Relaxed structures: Fm-3m SrS(100) on I4/mmm Sr2ZnN2(001)

4 cells of SrS(100) on 5 of Sr2ZnN2(001), with [01-1] along [2-10]; the film is strained by +0.8% and +0.8% in the plane and +0.0% along its normal. The learned potential PET-MAD placed the film on the substrate, for up to three pairs of terminations. DFT then relaxed up to 6 Å on each side of the interface, with the rest of the substrate held and the rest of the film rigid, and the same atoms of each slab alone.

The interface (40 N, 24 S, 64 Sr and 20 Zn atoms), relaxed in r2SCAN+rVV10:
148
Lattice="3.8412 7.6824 0 -7.6824 3.8412 0 0 0 56" pbc="T T F"
Sr -7.677 3.843 7.276
Sr -3.836 3.843 7.276
Sr 0.005 3.843 7.276
Sr -3.836 7.684 7.276
Sr 0.005 7.684 7.276
N -1.917 1.92 7.565
N -5.758 5.762 7.565
N -1.917 5.762 7.565
N 1.924 5.762 7.565
N -1.917 9.603 7.565
Zn -1.919 1.922 9.386
Zn -5.76 5.763 9.386
Zn -1.919 5.763 9.386
Zn 1.922 5.763 9.386
Zn -1.919 9.604 9.386
N -1.922 1.92 11.209
N -5.763 5.762 11.209
N -1.922 5.762 11.209
N 1.92 5.762 11.209
N -1.922 9.603 11.209
Sr -3.845 3.841 11.392
Sr -0.004 3.841 11.392
Sr -3.845 7.682 11.392
Sr -0.004 7.682 11.392
Sr 3.837 7.682 11.392
Sr -1.921 1.921 13.736
Sr -5.762 5.762 13.736
Sr -1.921 5.762 13.736
Sr 1.921 5.762 13.736
Sr -1.921 9.603 13.736
N 0 0 13.932
N -3.841 3.841 13.932
N 0 3.841 13.932
N -3.841 7.682 13.932
N 0 7.682 13.932
Zn 0 0 15.758
Zn -3.841 3.841 15.758
Zn 0 3.841 15.758
Zn -3.841 7.682 15.758
Zn 0 7.682 15.758
N 0 0 17.584
N -3.841 3.841 17.584
N 0 3.841 17.584
N -3.841 7.682 17.584
N 0 7.682 17.584
Sr -1.921 1.921 17.781
Sr -5.762 5.762 17.781
Sr -1.921 5.762 17.781
Sr 1.921 5.762 17.781
Sr -1.921 9.603 17.781
Sr 0 0 20.128
Sr -3.841 3.841 20.128
Sr 0 3.841 20.128
Sr -3.841 7.682 20.128
Sr 0 7.682 20.128
N -1.921 1.921 20.324
N -5.762 5.762 20.324
N -1.921 5.762 20.324
N 1.921 5.762 20.324
N -1.921 9.603 20.324
Zn -1.921 1.921 22.15
Zn -5.762 5.762 22.15
Zn -1.921 5.762 22.15
Zn 1.921 5.762 22.15
Zn -1.921 9.603 22.15
N -1.921 1.921 23.976
N -5.762 5.762 23.976
N -1.921 5.762 23.976
N 1.921 5.762 23.976
N -1.921 9.603 23.976
Sr 0 0 24.172
Sr -3.841 3.841 24.172
Sr 0 3.841 24.172
Sr -3.841 7.682 24.172
Sr 0 7.682 24.172
Sr -1.929 1.915 26.529
Sr -5.751 5.768 26.529
Sr -1.914 5.752 26.529
Sr 1.921 5.762 26.471
Sr -1.926 9.613 26.529
N 0.003 0.015 26.667
N -0.002 3.826 26.667
N -3.826 7.68 26.667
N -0.014 7.685 26.668
N -3.84 3.841 26.979
Zn -0.005 0.082 28.485
Zn 0.01 3.76 28.484
Zn -3.758 7.691 28.484
Zn -0.079 7.676 28.486
Zn -3.837 3.842 28.81
N 0.084 3.809 30.294
Sr 1.924 5.763 30.277
N -0.03 7.606 30.295
N 3.766 7.716 30.294
N -3.805 7.764 30.293
Sr -2.051 1.729 30.658
N -3.835 3.843 30.697
Sr -1.724 5.627 30.657
Sr -5.62 5.955 30.657
Sr -2.109 9.74 30.657
Sr -3.83 3.842 33.334
S -0.965 4.876 33.676
S -4.863 6.705 33.676
S 1.048 8.661 33.677
S -2.851 10.49 33.677
Sr 0.012 1.921 33.762
Sr -1.905 7.683 33.761
Sr 1.935 5.762 33.855
S 0.014 1.921 36.687
S -3.828 3.842 36.66
Sr -0.988 4.796 36.67
S 1.934 5.763 36.71
Sr -4.782 6.682 36.67
S -1.907 7.683 36.687
Sr 0.968 8.684 36.67
Sr -2.826 10.57 36.67
Sr 0.014 1.921 39.681
Sr -3.828 3.842 39.681
S -0.947 4.802 39.681
Sr 1.934 5.763 39.681
S -4.788 6.723 39.681
Sr -1.907 7.683 39.681
S 0.974 8.643 39.681
S -2.867 10.564 39.681
S 0.014 1.921 42.692
S -3.828 3.842 42.692
Sr -0.947 4.802 42.692
S 1.934 5.763 42.692
Sr -4.788 6.723 42.692
S -1.907 7.683 42.692
Sr 0.974 8.643 42.692
Sr -2.867 10.564 42.692
Sr 0.018 1.925 45.706
Sr -3.824 3.845 45.706
S -0.945 4.805 45.692
Sr 1.938 5.766 45.706
S -4.787 6.726 45.692
Sr -1.903 7.686 45.706
S 0.975 8.646 45.692
S -2.866 10.567 45.692
Sr -0.946 4.803 48.637
Sr -4.787 6.723 48.637
Sr 0.974 8.644 48.637
Sr -2.867 10.564 48.637
S 0.014 1.922 48.684
S -3.827 3.843 48.684
S 1.935 5.763 48.684
S -1.906 7.684 48.684

The strained slab of Fm-3m SrS(100) alone (24 S and 24 Sr atoms), relaxed in r2SCAN+rVV10:
48
Lattice="3.8412 7.6824 0 -7.6824 3.8412 0 0 0 28.8" pbc="T T F"
Sr 0.017 1.921 6.95
Sr -3.824 3.842 6.947
S -0.943 4.802 6.899
S -4.785 6.723 6.899
Sr -1.904 7.683 6.95
S 0.977 8.644 6.899
S -2.864 10.565 6.9
Sr 1.938 5.763 6.951
S 0.015 1.923 9.899
S -3.827 3.843 9.899
Sr -0.946 4.804 9.881
S 1.936 5.764 9.899
Sr -4.787 6.723 9.881
S -1.906 7.685 9.899
Sr 0.976 8.644 9.881
Sr -2.864 10.564 9.882
Sr 0.016 1.922 12.898
Sr -3.825 3.842 12.898
S -0.944 4.803 12.898
Sr 1.937 5.763 12.898
S -4.785 6.723 12.898
Sr -1.905 7.683 12.898
S 0.976 8.644 12.898
S -2.865 10.564 12.898
S 0.016 1.922 15.91
S -3.825 3.842 15.91
Sr -0.944 4.803 15.91
S 1.937 5.763 15.91
Sr -4.785 6.723 15.91
S -1.905 7.683 15.91
Sr 0.976 8.644 15.91
Sr -2.865 10.564 15.91
Sr 0.02 1.925 18.924
Sr -3.821 3.845 18.924
S -0.943 4.805 18.909
Sr 1.941 5.766 18.924
S -4.784 6.726 18.909
Sr -1.901 7.687 18.924
S 0.978 8.647 18.909
S -2.864 10.567 18.909
S 0.017 1.922 21.901
S -3.825 3.843 21.901
Sr -0.944 4.803 21.855
S 1.937 5.763 21.901
Sr -4.785 6.723 21.855
S -1.904 7.684 21.901
Sr 0.977 8.644 21.855
Sr -2.864 10.565 21.855
